Relaxed surfaces of ZnInTeSb (Pca21)

Miller indices refer to the conventional cell with roughly a = 7.7 Å, b = 8.9 Å, c = 7.3 Å. A slab's termination, or an adsorbate's site, needn't be the most stable one. Unless it was free, the lattice is the bulk crystal's, which may come from another functional.

A (010) slab (8 In, 8 Sb, 8 Te and 8 Zn atoms), relaxed in r2SCAN:
32
Lattice="7.3614 0 0 0 7.7308 0 0 0 30.2433" pbc="T T F"
Te 4.647 0.644 7.067
Te 0.967 3.221 7.067
Zn 7.098 1.061 7.796
Zn 3.417 2.804 7.796
Sb 4.61 4.456 9.386
Sb 0.929 7.14 9.386
In 0.065 4.463 9.477
In 3.746 7.133 9.477
In 0.068 0.63 11.775
In 3.749 3.235 11.775
Sb 4.615 0.561 11.895
Sb 0.934 3.305 11.895
Zn 0.026 4.533 14.017
Zn 3.707 7.063 14.017
Te 4.696 4.575 14.14
Te 1.015 7.021 14.14
Te 4.696 0.71 16.104
Te 1.015 3.156 16.104
Zn 0.026 0.668 16.226
Zn 3.707 3.198 16.226
Sb 4.615 4.426 18.349
Sb 0.934 7.17 18.349
In 0.068 4.496 18.469
In 3.749 7.1 18.469
In 0.065 0.598 20.767
In 3.746 3.268 20.767
Sb 4.61 0.59 20.857
Sb 0.929 3.275 20.857
Zn 7.098 4.926 22.448
Zn 3.417 6.67 22.448
Te 4.647 4.509 23.177
Te 0.967 7.087 23.177

A (100) slab (8 In, 8 Sb, 8 Te and 8 Zn atoms), relaxed in r2SCAN:
32
Lattice="7.3614 0 0 0 8.9557 0 0 0 27.3343" pbc="T T F"
Sb 0.728 5.74 6.867
Te 0.914 1.021 7.07
In 3.282 5.581 7.809
Zn 3.326 1.104 7.873
Sb 4.679 3.239 8.438
In 0.181 3.443 8.425
Zn 0.203 7.79 8.429
Te 4.714 7.933 8.578
Te 1.02 7.938 11.003
Sb 0.942 3.21 11.136
In 3.755 3.37 11.124
Zn 3.712 7.864 11.092
Sb 4.638 5.751 12.318
Zn 0.046 1.081 12.368
In 0.083 5.58 12.359
Te 4.708 0.997 12.456
Te 1.027 0.997 14.878
Zn 3.727 1.081 14.967
In 3.764 5.58 14.976
Sb 0.957 5.751 15.016
Sb 4.623 3.21 16.198
In 0.074 3.37 16.21
Zn 0.031 7.864 16.243
Te 4.701 7.938 16.332
Te 1.033 7.933 18.757
Sb 0.999 3.239 18.896
In 3.861 3.443 18.909
Zn 3.884 7.79 18.905
Zn 7.006 1.104 19.462
In 6.963 5.581 19.525
Te 4.595 1.021 20.264
Sb 4.409 5.74 20.467

A (120) slab (12 In, 12 Sb, 12 Te and 12 Zn atoms), relaxed in r2SCAN:
48
Lattice="7.3614 0 0 0 17.8679 0 0 0 23.7398" pbc="T T F"
Sb 4.471 2.215 6.832
Sb 4.423 15.414 6.993
Te 4.631 6.835 7.161
Te 4.626 11.16 7.314
In 7.025 2.216 7.847
Zn 7.05 6.768 7.975
In 6.964 15.595 7.957
Zn 7.024 11.151 8.136
In 3.858 17.799 8.411
In 3.851 4.419 8.504
Sb 0.994 4.59 8.511
Te 1.053 8.958 8.544
Zn 3.863 8.958 8.56
Zn 3.916 13.386 8.577
Te 1.058 13.279 8.78
Sb 1.011 17.834 8.841
Sb 4.646 8.929 11.059
Sb 4.643 4.273 11.216
In 0.099 4.432 11.202
Te 4.721 13.495 11.152
Te 4.713 17.823 11.238
In 0.091 8.93 11.309
Zn 0.057 13.436 11.31
Zn 0.062 17.817 11.315
Zn 3.738 2.144 12.43
In 3.771 6.65 12.431
Zn 3.742 15.631 12.424
In 3.779 11.148 12.537
Sb 0.962 11.308 12.524
Te 1.032 15.626 12.502
Te 1.041 2.085 12.588
Sb 0.966 6.651 12.681
Sb 4.692 15.614 14.899
Te 4.739 2.301 14.96
Zn 0.235 2.194 15.163
Zn 0.183 6.622 15.18
Te 4.734 6.622 15.196
Sb 4.675 10.99 15.229
In 0.17 11.161 15.236
In 0.177 15.649 15.328
Zn 3.344 4.429 15.604
Zn 3.369 8.812 15.765
In 3.283 17.853 15.782
In 3.344 13.364 15.893
Te 0.945 4.42 16.426
Te 0.95 8.746 16.579
Sb 0.742 0.166 16.747
Sb 0.79 13.365 16.908

A (110) slab (8 In, 8 Sb, 8 Te and 8 Zn atoms), relaxed in r2SCAN with the first 13 atoms held:
32
Lattice="7.3614 0 0 0 11.8308 0 0 0 25.2721" pbc="T T F"
Te 4.653 8.794 10.382
Te 0.973 6.361 10.636
Zn 3.667 6.319 10.704
In 0.017 1.249 11.724
Sb 4.574 1.059 11.762
Zn 3.667 10.48 12.218
Te 0.973 10.406 12.25
Sb 4.574 5.515 13.022
In 0.017 5.449 13.204
In 3.698 2.926 13.667
Sb 0.894 2.861 13.849
Te 4.653 9.8 14.621
Zn 7.348 9.727 14.652
Sb 4.481 0.58 6.999
Sb 0.759 9.339 7.704
In 7.062 0.062 7.904
In 3.31 10.235 8.285
Te 4.575 4.833 8.688
Sb 0.931 2.222 9.217
In 3.783 2.148 9.268
Zn 7.005 4.458 9.393
Zn 0.053 8.904 10.195
Sb 0.912 7.306 15.124
In 3.745 7.056 15.257
Zn 3.297 11.627 15.925
Zn 0.092 1.942 16.171
Te 4.663 2.009 16.263
Te 0.872 11.299 16.616
In 7.012 5.785 17.111
Zn 3.387 4.037 17.437
Sb 4.43 6.356 17.901
Te 0.931 3.523 18.155
